Relaxed structures: Pm-3n V3Sb(100) on Pm-3m Ni3Ge(110)

3 cells of V3Sb(100) on 4 of Ni3Ge(110), with [011] along [001]; the film is strained by +1.7% and −4.1% in the plane and +0.9% along its normal. The learned potential PET-MAD placed the film on the substrate, for up to three pairs of terminations. DFT then relaxed up to 6 Å on each side of the interface, with the rest of the substrate held and the rest of the film rigid, and the same atoms of each slab alone.

The interface (20 Ge, 60 Ni, 15 Sb and 45 V atoms), relaxed in r2SCAN+rVV10:
140
Lattice="-7.0462 0 0 -3.5231 -9.9649 0 0 0 38.4" pbc="T T F"
Ni -7.046 -9.962 7.505
Ni -3.522 -9.962 7.505
Ge -7.046 -7.471 7.487
Ge -3.523 -7.471 7.487
Ni -7.046 -4.979 7.505
Ni -3.522 -4.979 7.505
Ge -7.046 -2.488 7.487
Ge -3.523 -2.488 7.487
Ni -8.808 -8.705 8.612
Ni -5.285 -8.705 8.612
Ni -8.808 -6.236 8.612
Ni -5.285 -6.236 8.612
Ni -5.285 -3.723 8.612
Ni -1.761 -3.723 8.612
Ni -5.285 -1.254 8.612
Ni -1.762 -1.254 8.612
Ni -7.046 -7.472 9.915
Ni -3.523 -7.472 9.915
Ge -7.045 -4.981 9.906
Ge -3.522 -4.981 9.906
Ni -7.046 -2.49 9.915
Ni -3.523 -2.49 9.915
Ge -3.522 0.001 9.906
Ge 0.001 0.001 9.906
Ni -8.808 -8.72 11.131
Ni -5.285 -8.72 11.131
Ni -8.808 -6.227 11.131
Ni -5.285 -6.227 11.131
Ni -5.285 -3.738 11.131
Ni -1.762 -3.738 11.131
Ni -5.285 -1.244 11.131
Ni -1.762 -1.244 11.131
Ge -7.046 -7.474 12.377
Ge -3.523 -7.474 12.377
Ni -7.046 -4.982 12.377
Ni -3.523 -4.982 12.377
Ge -7.046 -2.491 12.377
Ge -3.523 -2.491 12.377
Ni -3.523 0 12.377
Ni 0 0 12.377
Ni -8.794 -8.711 13.612
Ni -5.301 -8.715 13.607
Ni -8.803 -6.221 13.633
Ni -5.29 -6.22 13.647
Ni -5.282 -3.738 13.636
Ni -1.758 -3.739 13.623
Ni -5.267 -1.243 13.611
Ni -1.772 -1.248 13.622
Ge -7.038 -9.962 14.834
Ni -3.537 -7.477 14.84
Ni -7.032 -2.48 14.842
Ge -0.001 -0.001 14.807
Ni -7.04 -7.453 14.874
Ge -7.023 -5 14.884
Ge -3.535 -4.971 14.863
Ni -3.523 -2.507 14.87
Ni -8.865 -8.726 16.081
Ni -5.232 -8.725 16.091
Ni -8.918 -6.238 16.13
Ni -1.658 -3.741 16.1
Ni -5.309 -1.245 16.094
Ni -1.712 -1.247 16.122
Ni -5.164 -6.242 16.229
Ni -5.375 -3.743 16.182
Ni -7.058 -9.947 17.222
Ge -7.069 -7.526 17.218
Ge -3.477 -2.445 17.23
Ni -7.081 -5.223 17.369
Ni -3.495 -4.752 17.355
Ge -7.02 -2.39 17.39
Ni -0.007 -0.015 17.398
Ge -3.458 -7.566 17.458
Ni -8.616 -8.826 18.585
Ni -5.395 -8.611 18.611
Ni -1.463 -3.682 18.612
Ni -9.027 -6.071 18.725
Ni -5.119 -1.419 18.653
Ni -2.133 -1.094 18.706
Ni -5.852 -3.89 18.81
Ni -4.638 -6.162 18.882
V -3.6 -3.595 19.588
V -6.949 -6.776 19.662
V -7.08 -0.147 19.703
V -7.934 -4.468 20.849
V -6.165 -9.278 20.86
V -4.421 -7.745 20.886
V -6.174 -2.56 20.864
V -4.384 -1.065 20.913
Sb -8.812 -8.449 20.971
V -2.726 -5.927 20.992
Sb -5.325 -5.133 21.04
Sb -1.75 -1.916 20.954
V -7.049 -6.838 22.112
V -3.523 -3.515 22.099
V -7.042 -0.193 22.107
V -7.908 -9.28 23.395
Sb -5.287 -8.498 23.38
V -9.708 -7.704 23.411
V -4.381 -5.966 23.417
Sb -8.8 -5.164 23.397
V -6.196 -4.372 23.44
V -7.906 -2.631 23.413
Sb -5.281 -1.85 23.383
V -2.656 -1.065 23.384
V -7.042 -6.833 24.631
V -3.528 -3.507 24.626
V -7.048 -0.193 24.623
V -6.184 -9.29 25.851
Sb -8.806 -8.497 25.852
V -4.381 -7.701 25.853
V -2.66 -5.968 25.851
Sb -5.282 -5.175 25.852
V -7.904 -4.38 25.853
V -6.184 -2.647 25.851
Sb -1.759 -1.853 25.852
V -4.381 -1.058 25.853
V -7.046 -6.834 27.086
V -3.522 -3.512 27.086
V -7.046 -0.191 27.086
Sb -5.285 -8.496 28.224
Sb -8.808 -5.174 28.224
Sb -5.285 -1.853 28.224
V -7.914 -9.282 28.377
V -9.703 -7.709 28.37
V -4.391 -5.961 28.377
V -6.18 -4.388 28.37
V -7.914 -2.639 28.377
V -2.657 -1.066 28.37
V -7.049 -6.833 29.611
V -3.526 -3.512 29.611
V -7.049 -0.19 29.611
V -6.135 -9.252 30.585
V -4.455 -7.726 30.59
V -2.612 -5.93 30.585
V -7.978 -4.404 30.59
V -6.135 -2.608 30.585
V -4.455 -1.083 30.59
Sb -8.818 -8.489 30.989
Sb -5.295 -5.167 30.989
Sb -1.771 -1.845 30.989

The strained slab of Pm-3n V3Sb(100) alone (15 Sb and 45 V atoms), relaxed in r2SCAN+rVV10:
60
Lattice="-7.0462 0 0 -3.5231 -9.9649 0 0 0 25.6" pbc="T T F"
V -4.185 -2.815 7.16
V -6.337 -0.888 7.159
V -7.034 -6.824 7.259
Sb -8.877 -8.503 8.091
Sb -5.173 -5.164 8.091
Sb -1.739 -1.85 8.058
V -6.125 -9.168 8.35
V -4.474 -7.722 8.418
V -2.532 -5.945 8.417
V -7.925 -4.496 8.351
V -6.199 -2.717 8.518
V -4.326 -0.984 8.518
V -3.472 -3.524 9.422
V -7.058 -0.175 9.422
V -7.026 -6.833 9.468
V -7.897 -9.258 10.744
V -9.663 -7.708 10.715
V -4.388 -5.957 10.715
V -6.154 -4.408 10.745
V -7.902 -2.609 10.727
V -2.626 -1.092 10.727
Sb -5.266 -8.503 10.831
Sb -8.786 -5.162 10.83
Sb -5.264 -1.85 10.843
V -7.027 -6.833 12.023
V -3.499 -3.501 12.018
V -7.032 -0.202 12.017
V -6.165 -9.289 13.236
Sb -8.787 -8.496 13.237
V -4.363 -7.701 13.238
V -2.642 -5.968 13.236
Sb -5.264 -5.174 13.237
V -7.886 -4.379 13.238
V -6.165 -2.646 13.236
Sb -1.741 -1.853 13.237
V -4.363 -1.057 13.238
V -7.027 -6.833 14.471
V -3.504 -3.512 14.471
V -7.027 -0.19 14.471
Sb -5.267 -8.495 15.609
Sb -8.79 -5.173 15.609
Sb -5.267 -1.852 15.609
V -7.896 -9.281 15.762
V -9.685 -7.709 15.754
V -4.372 -5.96 15.762
V -6.162 -4.387 15.754
V -7.896 -2.638 15.762
V -2.639 -1.065 15.754
V -7.03 -6.833 16.996
V -3.507 -3.511 16.996
V -7.03 -0.189 16.996
V -6.117 -9.251 17.97
V -4.436 -7.725 17.974
V -2.594 -5.929 17.97
V -7.959 -4.404 17.974
V -6.117 -2.607 17.97
V -4.436 -1.082 17.974
Sb -8.799 -8.488 18.374
Sb -5.276 -5.166 18.374
Sb -1.753 -1.845 18.374

The interface (20 Ge, 60 Ni, 15 Sb and 45 V atoms), relaxed in r2SCAN+rVV10:
140
Lattice="-7.0462 0 0 -3.5231 -9.9649 0 0 0 38.4" pbc="T T F"
Ni -7.046 -9.962 7.373
Ni -3.522 -9.962 7.373
Ge -7.046 -7.471 7.355
Ge -3.523 -7.471 7.355
Ni -7.046 -4.979 7.373
Ni -3.522 -4.979 7.373
Ge -7.046 -2.488 7.355
Ge -3.523 -2.488 7.355
Ni -8.808 -8.705 8.481
Ni -5.285 -8.705 8.481
Ni -8.808 -6.236 8.481
Ni -5.285 -6.236 8.481
Ni -5.285 -3.723 8.481
Ni -1.761 -3.723 8.481
Ni -5.285 -1.254 8.481
Ni -1.762 -1.254 8.481
Ni -7.046 -7.472 9.784
Ni -3.523 -7.472 9.784
Ge -7.045 -4.981 9.774
Ge -3.522 -4.981 9.774
Ni -7.046 -2.49 9.784
Ni -3.523 -2.49 9.784
Ge -3.522 0.001 9.774
Ge 0.001 0.001 9.774
Ni -8.808 -8.72 11
Ni -5.285 -8.72 11
Ni -8.808 -6.227 11
Ni -5.285 -6.227 11
Ni -5.285 -3.738 11
Ni -1.762 -3.738 11
Ni -5.285 -1.244 11
Ni -1.762 -1.244 11
Ge -7.046 -7.474 12.246
Ge -3.523 -7.474 12.246
Ni -7.046 -4.982 12.246
Ni -3.523 -4.982 12.246
Ge -7.046 -2.491 12.246
Ge -3.523 -2.491 12.246
Ni -3.523 0 12.246
Ni 0 0 12.246
Ni -8.817 -8.72 13.462
Ni -5.281 -8.738 13.504
Ni -8.803 -6.238 13.468
Ni -5.283 -6.227 13.491
Ni -1.751 -3.757 13.52
Ni -5.292 -3.732 13.46
Ni -1.759 -1.261 13.455
Ni -5.292 -1.234 13.525
Ni -7.035 -7.51 14.72
Ni -3.533 -7.467 14.735
Ge -7.035 -4.984 14.739
Ge -3.503 -4.988 14.743
Ni -3.526 -2.505 14.685
Ge -0.016 -0.019 14.74
Ni -7.045 -2.494 14.759
Ge -3.541 -0.016 14.759
Ni -8.85 -8.771 15.902
Ni -8.745 -6.226 15.915
Ni -5.279 -3.77 15.911
Ni -1.783 -1.235 15.901
Ni -5.292 -8.725 16.029
Ni -5.303 -6.252 15.988
Ni -1.689 -3.707 16.074
Ni -5.333 -1.313 16.093
Ge -3.508 -2.505 17.051
Ge -7.075 -7.531 17.207
Ge -3.534 -7.458 17.199
Ni -3.435 -5.035 17.203
Ni -0.061 -0.096 17.246
Ni -6.982 -4.954 17.278
Ni -3.617 -0.009 17.298
Ge -7 -2.534 17.55
Ni -8.944 -8.709 18.285
Ni -8.743 -6.238 18.343
Ni -5.057 -3.762 18.304
Ni -1.899 -1.323 18.3
Ni -5.384 -8.758 18.536
Ni -5.218 -6.309 18.466
Ni -1.709 -3.849 18.711
Ni -5.312 -1.187 18.834
Sb -3.48 -9.422 20.129
Sb -3.536 -2.683 20.129
Sb -7.086 -5.987 20.196
V -7.855 -8.572 20.274
V -2.722 -6.877 20.29
V -4.395 -5.184 20.318
V -6.228 -3.467 20.302
V -2.625 -0.201 20.321
V -0.854 -1.942 20.351
V -5.275 -7.698 21.247
V -1.798 -4.352 21.379
V -5.268 -1.062 21.422
V -9.657 -8.586 22.638
V -4.426 -3.508 22.643
V -2.615 -1.932 22.645
V -0.893 -0.189 22.649
Sb -7.029 -9.351 22.704
V -7.964 -6.829 22.654
Sb -3.534 -6.051 22.702
V -6.143 -5.253 22.669
Sb -7.043 -2.727 22.734
V -5.283 -7.702 23.882
V -1.769 -4.392 23.883
V -5.274 -1.052 23.892
Sb -3.522 -9.366 25.128
V -7.947 -8.571 25.128
V -2.621 -6.838 25.129
Sb -7.045 -6.044 25.128
V -4.424 -5.249 25.128
V -6.144 -3.516 25.129
Sb -3.522 -2.722 25.128
V -0.901 -1.927 25.128
V -2.621 -0.195 25.129
V -5.283 -7.704 26.332
V -1.76 -4.382 26.332
V -5.283 -1.061 26.332
Sb -7.046 -9.363 27.538
Sb -3.522 -6.042 27.538
Sb -7.046 -2.72 27.538
V -9.673 -8.571 27.607
V -7.942 -6.833 27.605
V -6.15 -5.249 27.607
V -4.419 -3.511 27.605
V -2.627 -1.928 27.607
V -0.896 -0.19 27.605
V -5.284 -7.701 28.874
V -1.761 -4.379 28.874
V -5.284 -1.058 28.874
V -7.867 -8.64 30.001
V -2.706 -6.769 29.997
V -4.344 -5.318 30.001
V -6.229 -3.447 29.997
V -0.821 -1.996 30.001
V -2.706 -0.126 29.997
Sb -3.525 -9.365 30.156
Sb -7.048 -6.044 30.156
Sb -3.525 -2.722 30.156
V -5.286 -7.702 31.106
V -1.763 -4.381 31.106
V -5.286 -1.059 31.106

The strained slab of Pm-3n V3Sb(100) alone (15 Sb and 45 V atoms), relaxed in r2SCAN+rVV10:
60
Lattice="-7.0462 0 0 -3.5231 -9.9649 0 0 0 25.6" pbc="T T F"
Sb -3.518 -9.427 7.179
Sb -7.057 -6.108 7.178
Sb -3.526 -2.785 7.197
V -6.323 -3.473 7.596
V -7.778 -2.095 7.599
V -7.927 -8.649 7.661
V -2.637 -6.894 7.669
V -4.439 -5.291 7.689
V -2.625 -0.272 7.683
V -5.286 -7.765 8.547
V -1.8 -4.483 8.593
V -5.253 -1.087 8.595
V -9.668 -8.655 9.85
V -7.953 -6.878 9.85
V -6.149 -5.32 9.859
V -4.426 -3.566 9.855
V -2.625 -2.001 9.854
V -0.903 -0.249 9.86
Sb -7.037 -9.413 10.004
Sb -3.538 -6.119 10.004
Sb -7.049 -2.784 10.024
V -1.781 -4.458 11.145
V -5.272 -1.11 11.144
V -5.287 -7.766 11.153
Sb -3.526 -9.427 12.384
V -7.951 -8.632 12.384
V -2.625 -6.899 12.384
Sb -7.049 -6.106 12.384
V -4.428 -5.311 12.384
V -6.148 -3.578 12.384
Sb -3.526 -2.784 12.384
V -0.904 -1.989 12.384
V -2.625 -0.256 12.384
V -5.287 -7.765 13.588
V -1.764 -4.444 13.588
V -5.287 -1.122 13.588
Sb -7.049 -9.425 14.793
Sb -3.526 -6.103 14.793
Sb -7.049 -2.781 14.793
V -9.677 -8.633 14.862
V -7.946 -6.894 14.861
V -6.154 -5.311 14.862
V -4.423 -3.573 14.861
V -2.631 -1.989 14.862
V -0.899 -0.251 14.861
V -5.288 -7.762 16.13
V -1.765 -4.441 16.13
V -5.288 -1.119 16.13
V -7.871 -8.701 17.256
V -2.71 -6.83 17.252
V -4.348 -5.38 17.256
V -6.233 -3.509 17.252
V -0.825 -2.058 17.256
V -2.71 -0.187 17.252
Sb -3.528 -9.427 17.412
Sb -7.051 -6.105 17.412
Sb -3.528 -2.784 17.412
V -5.29 -7.764 18.362
V -1.767 -4.442 18.362
V -5.29 -1.121 18.362

The interface (20 Ge, 60 Ni, 15 Sb and 45 V atoms), relaxed in r2SCAN+rVV10:
140
Lattice="-7.0462 0 0 -3.5231 -9.9649 0 0 0 38.4" pbc="T T F"
Ni -8.808 -8.7 7.425
Ni -5.285 -8.7 7.425
Ni -8.806 -6.239 7.424
Ni -5.283 -6.239 7.424
Ni -5.285 -3.718 7.425
Ni -1.761 -3.718 7.425
Ni -5.283 -1.256 7.424
Ni -1.76 -1.256 7.424
Ge -7.045 -9.962 8.433
Ge -3.522 -9.962 8.433
Ge -7.045 -4.98 8.433
Ge -3.522 -4.98 8.433
Ni -7.045 -7.47 8.553
Ni -3.522 -7.47 8.553
Ni -7.045 -2.487 8.553
Ni -3.522 -2.487 8.553
Ni -8.807 -8.721 9.8
Ni -5.284 -8.721 9.8
Ni -8.807 -6.221 9.8
Ni -5.284 -6.221 9.8
Ni -5.284 -3.739 9.8
Ni -1.761 -3.739 9.8
Ni -5.284 -1.238 9.8
Ni -1.761 -1.238 9.8
Ni -7.046 -9.963 10.991
Ni -3.523 -9.963 10.991
Ge -7.045 -7.472 11.014
Ge -3.522 -7.472 11.014
Ni -7.046 -4.981 10.991
Ni -3.523 -4.981 10.991
Ge -7.045 -2.49 11.014
Ge -3.522 -2.49 11.014
Ni -8.808 -8.719 12.25
Ni -5.285 -8.719 12.25
Ni -8.808 -6.228 12.25
Ni -5.285 -6.228 12.25
Ni -5.285 -3.737 12.25
Ni -1.762 -3.737 12.25
Ni -5.285 -1.246 12.25
Ni -1.762 -1.246 12.25
Ni -7.046 -7.481 13.496
Ni -3.531 -7.468 13.511
Ge -7.045 -4.984 13.493
Ge -3.524 -4.984 13.454
Ni -7.045 -2.485 13.495
Ni -3.517 -2.502 13.516
Ge -3.515 -0.003 13.473
Ge -0.008 -0.001 13.473
Ni -8.815 -8.723 14.727
Ni -5.286 -8.713 14.742
Ni -8.792 -6.223 14.718
Ni -5.303 -3.75 14.717
Ni -5.277 -1.252 14.727
Ni -1.762 -1.257 14.742
Ni -5.303 -6.248 14.757
Ni -1.735 -3.724 14.751
Ni -3.534 -9.962 15.938
Ni -3.515 -4.979 15.882
Ni -3.517 -0.014 15.941
Ge -7.07 -7.474 15.989
Ge -3.502 -7.477 16.006
Ni -7.045 -4.996 16.029
Ge -7.028 -2.503 15.987
Ge -3.537 -2.491 16.019
Ni -8.766 -8.776 17.218
Ni -8.83 -6.245 17.203
Ni -5.264 -3.737 17.191
Ni -5.354 -1.225 17.222
Ni -5.333 -8.636 17.259
Ni -5.295 -6.207 17.282
Ni -1.719 -3.751 17.274
Ni -1.709 -1.321 17.265
Ge -3.697 -9.912 18.333
Ge -3.517 -4.968 18.269
Ge -3.314 -0.004 18.336
Ni -3.37 -7.551 18.628
Ge -7.051 -5.042 18.579
Ni -3.694 -2.389 18.626
Ni -7.881 -7.41 19.026
Ni -6.261 -2.676 19.021
V -5.391 -6.757 19.714
V -1.741 -3.382 19.722
V -5.256 -0.223 19.704
V -4.379 -9.045 20.785
V -2.775 -1.079 20.842
V -9.642 -7.624 20.992
V -7.927 -5.851 20.986
Sb -3.571 -5.074 21.04
V -6.264 -4.283 20.997
V -4.54 -2.519 20.999
Sb -7.006 -8.466 21.076
Sb -7.194 -1.665 21.073
V -5.323 -6.713 22.203
V -1.831 -3.414 22.201
V -5.338 -0.083 22.165
Sb -3.578 -8.404 23.434
Sb -3.585 -1.741 23.444
V -6.184 -9.183 23.524
V -7.99 -7.604 23.468
V -2.676 -5.863 23.482
Sb -7.103 -5.07 23.479
V -4.481 -4.284 23.483
V -6.213 -2.536 23.468
V -0.977 -0.962 23.525
V -5.335 -6.745 24.688
V -1.823 -3.402 24.694
V -5.341 -0.091 24.693
V -4.482 -9.186 25.927
Sb -7.104 -8.393 25.928
V -9.725 -7.598 25.929
V -8.005 -5.865 25.927
Sb -3.58 -5.072 25.928
V -6.202 -4.276 25.929
V -4.482 -2.543 25.927
Sb -7.104 -1.75 25.928
V -2.679 -0.955 25.929
V -5.344 -6.731 27.162
V -1.821 -3.409 27.162
V -5.344 -0.087 27.162
Sb -3.583 -8.392 28.3
Sb -7.106 -5.071 28.3
Sb -3.583 -1.749 28.3
V -8.002 -7.606 28.446
V -4.478 -4.284 28.446
V -0.955 -0.963 28.446
V -6.212 -9.179 28.453
V -2.689 -5.857 28.453
V -6.212 -2.535 28.453
V -5.347 -6.73 29.687
V -1.823 -3.408 29.687
V -5.347 -0.087 29.687
V -4.433 -9.148 30.661
V -2.752 -7.623 30.666
V -7.956 -5.826 30.661
V -6.276 -4.301 30.666
V -4.433 -2.505 30.661
V -2.752 -0.979 30.666
Sb -7.116 -8.385 31.065
Sb -3.592 -5.064 31.065
Sb -7.116 -1.742 31.065
